Relaxed structures from a DFT study of the gas-phase ligand exchange Nb((CH3)3CN)(N(CH3)2)3 + AlCl3 → Nb((CH3)3CN)(N(CH3)2)2Cl + Al(N(CH3)2)Cl2

They can include metastable forms and fragments. Learned potentials proposed many of the starting structures.

A free molecule (10 C, 27 H, 4 N and 1 Nb atoms, singlet), relaxed in ωB97X-D3(BJ):
42
pbc="F F F"
Nb -0.151 -0.214 0.521
C 0.161 2.405 -2.445
H 0.434 2.843 -3.418
H 0.595 3.028 -1.647
H -0.936 2.43 -2.347
C 0.673 0.961 -2.331
C 0.043 0.094 -3.431
H -1.054 0.091 -3.334
H 0.402 -0.944 -3.351
H 0.304 0.476 -4.431
C 2.204 0.938 -2.459
H 2.663 1.553 -1.669
H 2.523 1.333 -3.437
H 2.58 -0.092 -2.359
N 0.301 0.43 -1.042
C -2.387 -1.962 1.377
H -3.455 -1.717 1.211
H -2.076 -1.419 2.286
H -2.321 -3.045 1.6
N -1.569 -1.593 0.238
C -1.992 -2.244 -0.983
H -1.352 -1.935 -1.82
H -1.932 -3.347 -0.893
H -3.04 -1.991 -1.238
C 1.277 -1.977 2.429
H 0.205 -2.099 2.662
H 1.661 -2.982 2.166
H 1.783 -1.655 3.36
N 1.474 -1.028 1.35
C 2.867 -0.893 0.979
H 2.973 -0.172 0.158
H 3.478 -0.535 1.831
H 3.296 -1.859 0.648
C -1.232 2.627 1.247
H -2.269 2.852 1.567
H -1.182 2.733 0.155
H -0.574 3.396 1.699
N -0.838 1.291 1.639
C -0.879 1.099 3.076
H -0.224 1.818 3.605
H -1.904 1.216 3.479
H -0.529 0.089 3.353

A free molecule (8 C, 1 Cl, 21 H, 3 N and 1 Nb atoms, singlet), relaxed in ωB97X-D3(BJ):
34
pbc="F F F"
Nb 0.282 -0.166 1.068
C 0.689 -2.836 -1.623
H 0.697 -3.402 -2.568
H 1.718 -2.783 -1.236
H 0.078 -3.384 -0.889
C 0.127 -1.424 -1.838
C -1.321 -1.497 -2.344
H -1.368 -2.025 -3.309
H -1.953 -2.037 -1.622
H -1.733 -0.485 -2.481
C 0.998 -0.648 -2.835
H 0.609 0.372 -2.975
H 2.034 -0.581 -2.469
H 1.009 -1.153 -3.815
N 0.14 -0.726 -0.57
C 2.068 2.087 -0.148
H 1.691 3.124 -0.237
H 3.168 2.14 -0.038
H 1.837 1.552 -1.077
N 1.466 1.404 0.979
C 1.731 2.065 2.247
H 2.818 2.135 2.439
H 1.302 1.494 3.089
H 1.307 3.086 2.279
C -2.79 0.348 0.867
H -2.631 -0.047 -0.144
H -3.188 1.377 0.783
H -3.562 -0.268 1.367
N -1.546 0.325 1.61
C -1.686 0.84 2.962
H -1.999 1.901 2.972
H -2.43 0.255 3.535
H -0.735 0.762 3.516
Cl 1.171 -1.807 2.505

The products' complex (1 Al, 10 C, 3 Cl, 27 H, 4 N and 1 Nb atoms, singlet), relaxed in ωB97X-D3(BJ):
46
pbc="F F F"
Nb 0.424 -0.702 0.05
C -0.871 1.597 2.946
H -0.117 0.979 3.456
H -1.554 2.011 3.705
H -0.365 2.433 2.441
C -1.654 0.754 1.932
C -2.349 -0.418 2.638
H -2.912 -1.028 1.915
H -1.604 -1.064 3.127
H -3.051 -0.046 3.401
C -2.673 1.626 1.187
H -2.167 2.466 0.688
H -3.412 2.036 1.893
H -3.209 1.034 0.428
N -0.725 0.195 0.968
C 3.527 -0.177 -0.298
H 3.354 -0.633 -1.284
H 4.395 0.495 -0.402
H 3.772 -0.98 0.414
N 2.336 0.563 0.161
C 2.601 1.109 1.505
H 3.486 1.769 1.487
H 1.741 1.693 1.85
H 2.784 0.291 2.219
C 0.942 -0.213 -2.968
H 1.107 0.446 -3.836
H 1.906 -0.687 -2.736
H 0.226 -1.001 -3.25
N 0.429 0.549 -1.815
C -0.907 1.07 -2.152
H -1.608 0.237 -2.327
H -1.288 1.685 -1.332
H -0.861 1.687 -3.067
C -2.063 -2.362 -0.872
H -2.415 -2.49 -1.913
H -2.612 -1.527 -0.419
H -2.312 -3.287 -0.318
N -0.64 -2.099 -0.829
C 0.155 -3.143 -1.453
H 0.056 -4.096 -0.903
H -0.134 -3.31 -2.507
H 1.23 -2.885 -1.439
Al 1.672 1.791 -1.107
Cl 1.55 -2.155 1.571
Cl 0.686 3.437 -0.204
Cl 3.127 2.351 -2.548

The reactants' complex (1 Al, 10 C, 3 Cl, 27 H, 4 N and 1 Nb atoms, singlet), relaxed in ωB97X-D3(BJ):
46
pbc="F F F"
Nb -0.472 -0.194 0.552
C 1.662 -0.39 -2.784
H 2.011 -0.156 -3.802
H 1.197 -1.388 -2.801
H 2.541 -0.431 -2.123
C 0.66 0.669 -2.299
C 1.338 2.046 -2.247
H 2.164 2.05 -1.519
H 0.615 2.823 -1.956
H 1.747 2.313 -3.234
C -0.551 0.722 -3.243
H -1.042 -0.261 -3.299
H -0.24 1.018 -4.258
H -1.287 1.452 -2.874
N 0.18 0.308 -0.982
C -2.851 -2.087 0.763
H -3.754 -2.016 0.129
H -3.012 -1.447 1.64
H -2.768 -3.129 1.125
N -1.668 -1.688 0.015
C -1.571 -2.43 -1.231
H -0.661 -2.155 -1.778
H -1.536 -3.519 -1.037
H -2.443 -2.237 -1.886
C 1.845 -1.974 1.066
H 1.086 -2.685 1.423
H 1.899 -2.033 -0.034
H 2.818 -2.276 1.485
N 1.493 -0.6 1.489
C 2.556 0.341 1.087
H 2.24 1.372 1.293
H 3.485 0.143 1.65
H 2.765 0.243 0.012
C -2.295 1.478 2.298
H -1.921 1.911 3.242
H -2.664 0.469 2.52
H -3.15 2.083 1.946
N -1.242 1.454 1.291
C -0.848 2.804 0.916
H -1.703 3.367 0.499
H -0.477 3.35 1.802
H -0.046 2.776 0.169
Al 1.144 -0.511 3.351
Cl 2.531 -1.693 4.416
Cl -0.826 -1.403 3.239
Cl 1.051 1.511 3.97
